Relaxed surfaces of PbHf9PdZn3 (P4mm)

Miller indices refer to the conventional cell with roughly a = 3.2 Å, c = 26.1 Å. A slab's termination, or an adsorbate's site, needn't be the most stable one. Unless it was free, the lattice is the bulk crystal's, which may come from another functional.

A (001) slab (9 Hf, 1 Pb, 1 Pd and 3 Zn atoms), relaxed in r2SCAN+rVV10 with the first 9 atoms held:
14
Lattice="3.2138 0 0 0 3.2138 0 0 0 39.4786" pbc="T T F"
Hf 0 0 13.055
Hf 1.607 1.607 15.081
Zn 0 0 16.832
Hf 1.607 1.607 18.534
Zn 0 0 20.236
Hf 1.607 1.607 22.004
Hf 0 0 24.052
Zn 1.607 1.607 25.805
Hf 0 0 27.548
Hf 1.607 1.607 7.598
Hf 0 0 9.559
Pd 1.607 1.607 11.31
Hf 1.607 1.607 29.598
Pb 0 0 32.136

A (107) slab (45 Hf, 5 Pb, 5 Pd and 15 Zn atoms), relaxed in r2SCAN+rVV10 with the first 14 atoms held:
70
Lattice="3.2138 0 0 0 35.0263 0 0 0 25.6128" pbc="T T F"
Hf 0 13.061 12.427
Zn 1.607 10.692 12.538
Hf 1.607 15.674 12.52
Hf 1.607 5.715 12.56
Hf 0 8.317 12.644
Zn 0 3.328 12.657
Hf 1.607 0.991 12.795
Pb 0 18.521 12.809
Zn 0 33.681 12.934
Hf 0 28.722 12.971
Hf 1.607 31.306 13.04
Hf 1.607 21.368 13.098
Pd 1.607 26.321 13.056
Hf 0 23.975 13.186
Pb 0 22.734 7.523
Zn 1.607 14.821 7.591
Hf 0 17.296 7.599
Zn 0 7.367 7.736
Hf 1.607 9.84 7.696
Hf 0 12.456 7.751
Hf 1.607 19.873 7.825
Hf 1.607 5.066 7.877
Zn 0 2.759 7.965
Hf 0 32.818 8.05
Hf 1.607 0.409 8.155
Hf 0 28.064 8.189
Hf 1.607 25.415 8.261
Pd 1.607 30.483 8.341
Hf 0 15.179 9.961
Hf 1.607 7.84 10.109
Zn 1.607 12.809 10.062
Hf 1.607 17.798 10.13
Zn 0 5.417 10.183
Hf 0 10.435 10.188
Hf 1.607 3.049 10.325
Pb 0 20.668 10.376
Pd 1.607 28.277 10.401
Zn 0 0.694 10.486
Hf 0 30.743 10.521
Hf 1.607 23.423 10.606
Hf 1.607 33.336 10.557
Hf 0 26.02 10.736
Hf 0 10.975 14.896
Hf 1.607 3.61 14.996
Hf 1.607 13.579 15.027
Zn 0 1.253 15.107
Hf 0 6.189 15.098
Zn 1.607 8.581 15.058
Pb 0 16.366 15.227
Hf 1.607 33.95 15.277
Hf 0 26.619 15.401
Zn 0 31.591 15.41
Hf 1.607 19.281 15.537
Hf 1.607 29.196 15.491
Hf 0 21.903 15.641
Pd 1.607 24.295 15.682
Hf 1.607 1.525 17.437
Hf 0 9.011 17.367
Hf 1.607 11.653 17.37
Hf 0 4.137 17.493
Zn 1.607 6.632 17.467
Zn 0 34.189 17.647
Hf 1.607 31.88 17.724
Hf 1.607 17.132 17.763
Pd 1.607 22.071 17.796
Hf 0 24.498 17.922
Hf 1.607 27.125 17.882
Zn 0 29.576 17.865
Pb 0 14.305 18.126
Hf 0 19.742 18.066

A (103) slab (36 Hf, 4 Pb, 4 Pd and 12 Zn atoms), relaxed in r2SCAN+rVV10 with the first 22 atoms held:
56
Lattice="3.2138 0 0 0 28.5255 0 0 0 27.131" pbc="T T F"
Hf 1.607 0.608 11.342
Zn 1.607 20.009 11.48
Hf 0 6.38 11.708
Hf 1.607 12.079 12.047
Pb 0 26.362 12.054
Hf 0 17.816 12.4
Pd 1.607 4.156 12.617
Hf 1.607 23.591 12.767
Zn 0 9.935 12.984
Hf 1.607 15.345 13.22
Hf 0 1.999 13.549
Hf 0 21.106 13.582
Hf 1.607 7.743 13.905
Zn 0 13.138 14.135
Hf 1.607 28.048 14.367
Zn 1.607 18.922 14.505
Hf 0 5.294 14.732
Hf 1.607 10.993 15.072
Pb 0 25.276 15.079
Hf 0 16.729 15.425
Pd 1.607 3.07 15.641
Hf 1.607 22.505 15.791
Hf 0 4.022 7.637
Hf 1.607 10.02 7.985
Zn 0 15.466 8.09
Hf 1.607 1.586 8.482
Zn 1.607 21.284 8.507
Hf 0 7.548 8.68
Pb 0 27.331 8.743
Hf 1.607 13.219 8.991
Pd 1.607 5.314 9.393
Hf 0 18.904 9.373
Hf 1.607 24.634 9.825
Zn 0 11.083 9.985
Hf 1.607 16.446 10.17
Hf 0 3.086 10.567
Hf 0 22.202 10.559
Hf 1.607 8.847 10.907
Zn 0 14.223 11.095
Zn 0 8.849 16.018
Hf 1.607 14.259 16.245
Hf 0 0.877 16.619
Hf 0 20.008 16.571
Hf 1.607 6.629 16.943
Zn 0 11.997 17.132
Hf 1.607 26.844 17.251
Zn 1.607 17.775 17.562
Hf 0 4.143 17.728
Hf 1.607 9.838 18.124
Pb 0 24.254 18.449
Pd 1.607 2.018 18.506
Hf 0 15.569 18.466
Hf 1.607 21.485 18.671
Zn 0 7.628 19.04
Hf 1.607 13.072 19.135
Hf 0 19.043 19.468

A (103) slab (36 Hf, 4 Pb, 4 Pd and 12 Zn atoms), relaxed in r2SCAN+rVV10 with the first 22 atoms held:
56
Lattice="3.2138 0 0 0 28.5255 0 0 0 28.0541" pbc="T T F"
Hf 0 6.38 11.708
Hf 1.607 12.079 12.047
Pb 0 26.362 12.054
Hf 0 17.816 12.4
Pd 1.607 4.156 12.617
Hf 1.607 23.591 12.767
Zn 0 9.935 12.984
Hf 1.607 15.345 13.22
Hf 0 1.999 13.549
Hf 0 21.106 13.582
Hf 1.607 7.743 13.905
Zn 0 13.138 14.135
Hf 1.607 28.048 14.367
Zn 1.607 18.922 14.505
Hf 0 5.294 14.732
Hf 1.607 10.993 15.072
Pb 0 25.276 15.079
Hf 0 16.729 15.425
Pd 1.607 3.07 15.641
Hf 1.607 22.505 15.791
Zn 0 8.849 16.009
Hf 1.607 14.259 16.245
Hf 0 4.035 7.681
Hf 1.607 10.056 7.976
Hf 1.607 1.578 8.482
Hf 0 7.58 8.671
Pb 0 27.359 8.67
Hf 1.607 13.072 9.055
Pd 1.607 5.362 9.425
Hf 0 18.935 9.503
Hf 1.607 24.777 9.916
Zn 0 11.006 10.045
Hf 1.607 16.457 10.195
Hf 0 3.054 10.576
Hf 0 22.233 10.556
Hf 1.607 8.823 10.925
Zn 0 14.229 11.037
Hf 1.607 0.555 11.352
Zn 1.607 20.038 11.497
Hf 0 0.862 16.623
Hf 0 20.026 16.588
Hf 1.607 6.608 16.971
Zn 0 12.05 17.176
Hf 1.607 26.822 17.248
Zn 1.607 17.832 17.526
Hf 0 4.098 17.729
Hf 1.607 9.881 18.136
Hf 0 15.618 18.445
Pd 1.607 1.982 18.523
Pb 0 24.24 18.482
Hf 1.607 21.472 18.696
Zn 0 7.794 19.045
Hf 1.607 13.179 19.271
Hf 0 18.971 19.557
Zn 0 10.859 20.117
Zn 1.607 16.612 20.484

A (112) slab (45 Hf, 5 Pb, 5 Pd and 15 Zn atoms), relaxed in r2SCAN+rVV10 with the first 30 atoms held:
70
Lattice="4.545 0 0 0 27.2287 0 0 0 27.6533" pbc="T T F"
Hf 2.272 12.465 11.582
Pb 2.272 26.1 11.586
Zn 0 14.143 11.866
Hf 0 1.206 11.981
Hf 2.272 15.886 12.162
Hf 2.272 3.232 12.324
Hf 0 17.906 12.503
Pd 0 4.923 12.61
Zn 2.272 19.634 12.796
Hf 2.272 6.684 12.908
Hf 0 21.353 13.087
Hf 0 8.681 13.247
Hf 2.272 23.387 13.431
Zn 2.272 10.408 13.539
Hf 0 12.086 13.823
Pb 0 25.721 13.827
Zn 2.272 13.764 14.107
Hf 2.272 0.827 14.222
Hf 0 15.507 14.402
Hf 0 2.853 14.565
Hf 2.272 17.526 14.744
Pd 2.272 4.544 14.851
Zn 0 19.255 15.037
Hf 0 6.304 15.149
Hf 2.272 20.973 15.328
Hf 2.272 8.301 15.487
Hf 0 23.008 15.672
Zn 0 10.029 15.78
Hf 2.272 11.706 16.064
Pb 2.272 25.342 16.067
Hf 0 1.709 7.883
Hf 2.272 3.95 8.006
Pd 0 5.65 8.254
Hf 2.272 7.334 8.496
Hf 0 9.546 8.886
Zn 2.272 11.245 8.975
Pb 0 26.255 9.227
Hf 0 12.854 9.367
Zn 2.272 14.523 9.538
Hf 2.272 1.534 9.825
Hf 0 16.148 10.025
Hf 0 3.576 10.118
Pd 2.272 5.364 10.313
Hf 2.272 18.304 10.39
Zn 0 20.007 10.424
Hf 0 7.099 10.653
Hf 2.272 21.639 10.931
Hf 2.272 9.071 10.978
Zn 0 10.791 11.349
Hf 0 23.812 11.345
Hf 0 0.404 16.336
Zn 0 13.387 16.287
Hf 2.272 2.577 16.741
Hf 2.272 15.119 16.681
Pd 0 4.2 17.011
Hf 0 17.147 17.039
Zn 2.272 18.877 17.188
Hf 2.272 5.851 17.262
Hf 0 20.594 17.527
Hf 0 8.037 17.632
Hf 2.272 22.683 17.816
Zn 2.272 9.682 18.103
Hf 0 11.359 18.278
Pb 0 25.181 18.421
Zn 2.272 12.962 18.692
Hf 0 14.654 18.748
Hf 2.272 16.864 19.12
Zn 0 18.515 19.632
Hf 2.272 20.256 19.597
Hf 0 22.452 19.749

A (105) slab (36 Hf, 4 Pb, 4 Pd and 12 Zn atoms), relaxed in r2SCAN+rVV10 with the first 22 atoms held:
56
Lattice="3.2138 0 0 0 31.2883 0 0 0 25.5586" pbc="T T F"
Hf 0 16.243 10.736
Pd 1.607 1.149 11.065
Hf 1.607 13.66 11.063
Zn 0 11.318 11.534
Hf 0 30.14 11.563
Hf 1.607 27.552 11.887
Hf 1.607 9.032 12.039
Pb 0 24.694 12.049
Hf 1.607 21.838 12.213
Zn 0 6.747 12.543
Hf 0 19.243 12.532
Hf 1.607 4.418 13.023
Zn 1.607 16.921 13.015
Hf 0 1.855 13.361
Hf 0 14.592 13.494
Hf 1.607 12.009 13.821
Pd 1.607 30.786 13.823
Zn 0 9.667 14.291
Hf 0 28.489 14.321
Hf 1.607 25.901 14.644
Hf 1.607 7.382 14.796
Pb 0 23.044 14.807
Hf 1.607 7.765 7.648
Zn 1.607 20.617 7.577
Hf 0 5.215 7.869
Hf 0 18.026 8.069
Hf 1.607 15.412 8.331
Pd 1.607 2.916 8.521
Zn 0 12.969 8.746
Hf 0 0.505 8.833
Pb 0 26.309 8.992
Hf 1.607 10.704 9.201
Hf 1.607 29.136 9.246
Hf 1.607 23.407 9.506
Zn 0 8.451 9.826
Hf 0 20.873 9.782
Hf 1.607 6.085 10.28
Zn 1.607 18.551 10.307
Hf 0 3.52 10.609
Hf 1.607 20.237 14.996
Zn 0 5.065 15.254
Hf 0 17.629 15.258
Hf 1.607 2.706 15.769
Zn 1.607 15.231 15.789
Hf 0 0.16 16.145
Hf 0 12.889 16.25
Pd 1.607 29.028 16.412
Hf 1.607 10.257 16.546
Zn 0 7.888 17.129
Hf 0 26.786 17.07
Hf 1.607 24.189 17.211
Hf 1.607 5.595 17.475
Hf 1.607 18.656 17.61
Hf 0 16.102 17.899
Pb 0 21.414 17.93
Zn 0 3.207 18.002

A (101) slab (36 Hf, 4 Pb, 4 Pd and 12 Zn atoms), relaxed in r2SCAN+rVV10 with the first 22 atoms held:
56
Lattice="3.2138 0 0 0 27.0384 0 0 0 28.5515" pbc="T T F"
Hf 1.607 12.744 12.003
Pb 0 26.284 12.005
Hf 1.607 16.189 12.415
Hf 0 3.637 12.531
Hf 0 7.113 12.947
Zn 1.607 19.963 12.867
Hf 1.607 23.743 13.319
Zn 0 10.863 13.396
Zn 0 14.242 13.8
Hf 1.607 1.406 13.882
Pd 1.607 5.149 14.33
Hf 0 18.032 14.254
Hf 0 21.503 14.669
Hf 1.607 8.933 14.783
Hf 1.607 12.362 15.194
Pb 0 25.902 15.196
Hf 1.607 15.807 15.606
Hf 0 3.255 15.722
Hf 0 6.731 16.138
Zn 1.607 19.581 16.058
Hf 1.607 23.361 16.51
Zn 0 10.481 16.587
Hf 1.607 2.117 7.795
Pd 1.607 5.826 8.157
Hf 1.607 9.781 8.454
Pb 0 26.548 8.529
Hf 1.607 13.102 8.874
Hf 1.607 16.484 9.259
Hf 0 4.022 9.432
Hf 0 7.512 9.673
Zn 1.607 20.367 9.68
Zn 0 11.254 10.227
Hf 1.607 24.191 10.234
Zn 0 14.604 10.611
Hf 1.607 1.713 10.756
Hf 0 18.367 10.948
Pd 1.607 5.652 11.159
Hf 0 21.924 11.415
Hf 1.607 9.306 11.597
Zn 0 13.895 17.035
Hf 1.607 0.976 17.065
Hf 0 17.647 17.394
Pd 1.607 4.893 17.711
Hf 0 21.116 17.781
Hf 1.607 8.559 18.001
Hf 1.607 11.976 18.447
Pb 0 25.649 18.712
Hf 0 2.857 18.765
Hf 1.607 15.522 18.913
Zn 1.607 19.211 19.116
Hf 0 6.45 19.307
Hf 1.607 22.962 19.564
Zn 0 10.074 19.779
Zn 0 13.5 20.15
Hf 0 17.441 20.584
Hf 0 20.737 20.869

A (116) slab (54 Hf, 6 Pb, 6 Pd and 18 Zn atoms), relaxed in r2SCAN+rVV10 with the first 30 atoms held:
84
Lattice="4.545 0 0 0 30.1108 0 0 0 27.0389" pbc="T T F"
Hf 2.272 23.893 11.434
Hf 0 29.144 11.552
Zn 2.272 9.412 11.726
Zn 0 19.47 11.737
Hf 0 5.015 12.042
Hf 2.272 15.052 12.042
Hf 2.272 0.865 12.483
Hf 0 10.929 12.497
Hf 2.272 21.024 12.526
Pb 0 26.003 12.506
Hf 2.272 6.821 12.959
Hf 0 16.878 12.969
Pd 0 2.394 13.259
Zn 2.272 12.446 13.267
Hf 0 22.864 13.46
Hf 2.272 28.115 13.578
Zn 0 8.383 13.752
Zn 2.272 18.441 13.763
Hf 2.272 3.986 14.068
Hf 0 14.023 14.068
Hf 2.272 9.9 14.523
Pb 2.272 24.974 14.532
Hf 0 29.947 14.509
Hf 0 19.995 14.552
Hf 0 5.792 14.985
Hf 2.272 15.849 14.995
Pd 2.272 1.365 15.286
Zn 0 11.417 15.293
Hf 2.272 21.835 15.487
Hf 0 27.086 15.605
Hf 0 0.832 7.76
Zn 0 21.473 7.821
Zn 2.272 11.525 7.859
Hf 0 6.831 8.161
Hf 2.272 16.981 8.154
Pb 0 27.947 8.173
Hf 2.272 2.901 8.564
Hf 0 13.073 8.595
Hf 2.272 22.981 8.636
Hf 2.272 8.844 9.02
Hf 0 18.937 9.045
Zn 2.272 14.471 9.13
Pd 0 4.359 9.17
Zn 0 10.431 9.445
Hf 2.272 0.022 9.552
Zn 2.272 20.427 9.552
Hf 0 24.971 9.561
Hf 0 16.085 9.944
Hf 2.272 6.044 10.006
Pb 2.272 27.056 10.27
Hf 0 1.841 10.474
Hf 2.272 11.948 10.471
Hf 0 22.073 10.478
Hf 0 7.897 10.919
Hf 2.272 17.921 10.93
Pd 2.272 3.465 11.208
Zn 0 13.485 11.296
Zn 2.272 7.333 15.725
Zn 0 17.404 15.745
Hf 0 2.951 16.089
Hf 2.272 12.969 16.11
Hf 0 8.861 16.544
Hf 2.272 18.976 16.543
Hf 2.272 28.924 16.503
Pb 0 23.922 16.767
Hf 2.272 4.741 17.073
Hf 0 14.814 17.079
Zn 2.272 10.398 17.539
Hf 0 20.853 17.463
Hf 2.272 26.036 17.49
Pd 0 0.489 17.706
Zn 0 6.338 17.909
Zn 2.272 16.478 17.939
Hf 2.272 1.852 17.996
Hf 0 11.956 17.983
Hf 2.272 7.768 18.427
Hf 0 17.992 18.447
Hf 0 27.999 18.457
Hf 0 3.814 18.871
Hf 2.272 13.931 18.883
Pb 2.272 23.051 18.865
Pd 2.272 29.266 19.075
Zn 0 9.32 19.158
Hf 2.272 20.027 19.246

A (102) slab (36 Hf, 4 Pb, 4 Pd and 12 Zn atoms), relaxed in r2SCAN+rVV10 with the first 27 atoms held:
56
Lattice="3.2138 0 0 0 27.6054 0 0 0 29.7228" pbc="T T F"
Hf 1.607 16.043 11.961
Zn 0 10.64 12.32
Pd 1.607 4.856 12.588
Pb 0 26.118 12.721
Zn 1.607 19.74 12.846
Zn 0 13.95 13.112
Hf 1.607 8.562 13.475
Hf 1.607 23.442 13.733
Hf 0 2.814 13.751
Hf 0 17.661 14.001
Hf 1.607 11.921 14.279
Hf 0 6.218 14.566
Hf 1.607 0.442 14.835
Hf 0 21.061 14.815
Hf 1.607 15.295 15.087
Zn 0 9.892 15.445
Pd 1.607 4.108 15.713
Pb 0 25.37 15.847
Zn 1.607 18.992 15.972
Zn 0 13.202 16.238
Hf 1.607 7.814 16.6
Hf 0 2.066 16.876
Hf 1.607 22.694 16.858
Hf 0 16.913 17.126
Hf 1.607 11.172 17.404
Hf 0 5.47 17.691
Hf 0 20.313 17.941
Hf 0 4.159 7.666
Hf 0 7.685 8.426
Hf 1.607 1.83 8.757
Zn 0 11.395 9.158
Pb 0 26.718 9.243
Pd 1.607 5.543 9.367
Zn 0 14.71 10.007
Hf 1.607 9.345 10.307
Hf 0 3.501 10.693
Hf 1.607 24.3 10.771
Hf 0 18.374 10.976
Hf 1.607 12.671 11.08
Hf 0 6.97 11.441
Hf 1.607 1.112 11.725
Hf 0 21.836 11.688
Hf 1.607 27.221 17.838
Hf 1.607 14.53 18.178
Pd 1.607 3.418 18.634
Zn 0 9.155 18.574
Zn 1.607 18.204 19.129
Pb 0 24.752 19.303
Zn 0 12.448 19.357
Hf 1.607 7.116 19.667
Hf 1.607 22.028 19.844
Hf 0 16.053 20.278
Hf 1.607 10.438 20.457
Hf 0 19.642 20.991
Hf 1.607 13.744 21.264
Zn 1.607 17.446 22.093

A (106) slab (36 Hf, 4 Pb, 4 Pd and 12 Zn atoms), relaxed in r2SCAN+rVV10 with the first 19 atoms held:
56
Lattice="3.2138 0 0 0 33.0541 0 0 0 25.1586" pbc="T T F"
Hf 1.607 6.206 10.807
Zn 0 3.887 11.119
Hf 1.607 1.526 11.402
Hf 0 31.998 11.526
Pd 1.607 29.61 11.789
Hf 1.607 18.953 12.048
Hf 0 16.34 12.15
Pb 0 21.813 12.124
Hf 0 27.28 12.094
Hf 1.607 24.674 12.2
Zn 1.607 13.986 12.438
Hf 0 11.625 12.721
Hf 1.607 9.024 12.831
Zn 0 6.651 13.105
Hf 1.607 4.331 13.417
Zn 0 2.012 13.729
Hf 1.607 32.706 14.013
Hf 0 30.123 14.136
Pd 1.607 27.736 14.4
Hf 0 15.378 7.645
Hf 1.607 12.828 7.698
Zn 0 10.348 7.871
Hf 1.607 8.055 8.203
Zn 0 5.774 8.467
Hf 1.607 3.441 8.826
Hf 0 0.831 8.935
Pb 0 23.759 9.149
Pd 1.607 31.56 9.391
Hf 0 18.271 9.545
Hf 0 29.15 9.506
Hf 1.607 20.908 9.639
Hf 1.607 26.484 9.698
Zn 1.607 15.921 9.854
Hf 0 13.546 10.15
Hf 1.607 10.959 10.226
Zn 0 8.551 10.483
Hf 1.607 17.068 14.707
Pb 0 19.851 14.702
Hf 0 25.383 14.71
Hf 0 14.469 14.753
Hf 1.607 22.771 14.81
Zn 1.607 12.098 15.048
Hf 0 9.71 15.322
Hf 1.607 7.148 15.477
Zn 0 4.784 15.74
Hf 1.607 2.484 16.026
Zn 0 0.197 16.352
Hf 1.607 30.801 16.558
Hf 0 28.16 16.7
Pd 1.607 25.727 16.831
Hf 1.607 15.268 17.187
Hf 1.607 20.801 17.174
Hf 0 12.627 17.321
Hf 0 23.419 17.295
Zn 1.607 10.125 17.552
Pb 0 17.982 17.745

A (106) slab (36 Hf, 4 Pb, 4 Pd and 12 Zn atoms), relaxed in r2SCAN+rVV10 with the first 19 atoms held:
56
Lattice="3.2138 0 0 0 33.0541 0 0 0 25.2035" pbc="T T F"
Zn 0 6.651 10.777
Hf 1.607 4.331 11.089
Zn 0 2.012 11.402
Hf 1.607 32.706 11.685
Hf 0 30.123 11.808
Pd 1.607 27.736 12.072
Hf 1.607 17.078 12.331
Hf 0 14.465 12.432
Pb 0 19.938 12.407
Hf 0 25.405 12.377
Hf 1.607 22.799 12.483
Zn 1.607 12.112 12.721
Hf 0 9.75 13.003
Hf 1.607 7.149 13.113
Zn 0 4.776 13.387
Hf 1.607 2.456 13.699
Zn 0 0.137 14.012
Hf 1.607 30.831 14.295
Hf 0 28.248 14.419
Zn 1.607 16.229 7.597
Hf 1.607 10.998 7.936
Hf 0 13.629 7.878
Zn 0 8.525 8.143
Hf 1.607 6.221 8.483
Zn 0 3.93 8.739
Hf 1.607 1.579 9.109
Hf 0 32.017 9.217
Pb 0 21.816 9.49
Pd 1.607 29.687 9.673
Hf 0 16.346 9.818
Hf 1.607 18.893 9.773
Hf 0 27.27 9.794
Hf 1.607 24.595 9.996
Zn 1.607 14.005 10.146
Hf 0 11.667 10.396
Hf 1.607 9.083 10.498
Pd 1.607 26.011 14.91
Hf 0 12.634 15.01
Hf 1.607 15.246 14.97
Pb 0 18.041 14.996
Hf 0 23.587 14.981
Hf 1.607 20.968 15.106
Zn 1.607 10.224 15.337
Hf 0 7.859 15.6
Hf 1.607 5.227 15.698
Zn 0 2.887 16.028
Hf 1.607 0.613 16.316
Zn 0 31.392 16.631
Hf 1.607 28.958 16.85
Pd 1.607 23.919 17.125
Hf 0 26.342 17.105
Hf 1.607 13.454 17.444
Hf 0 10.885 17.521
Hf 1.607 19.017 17.48
Hf 0 21.627 17.59
Pb 0 16.182 17.99
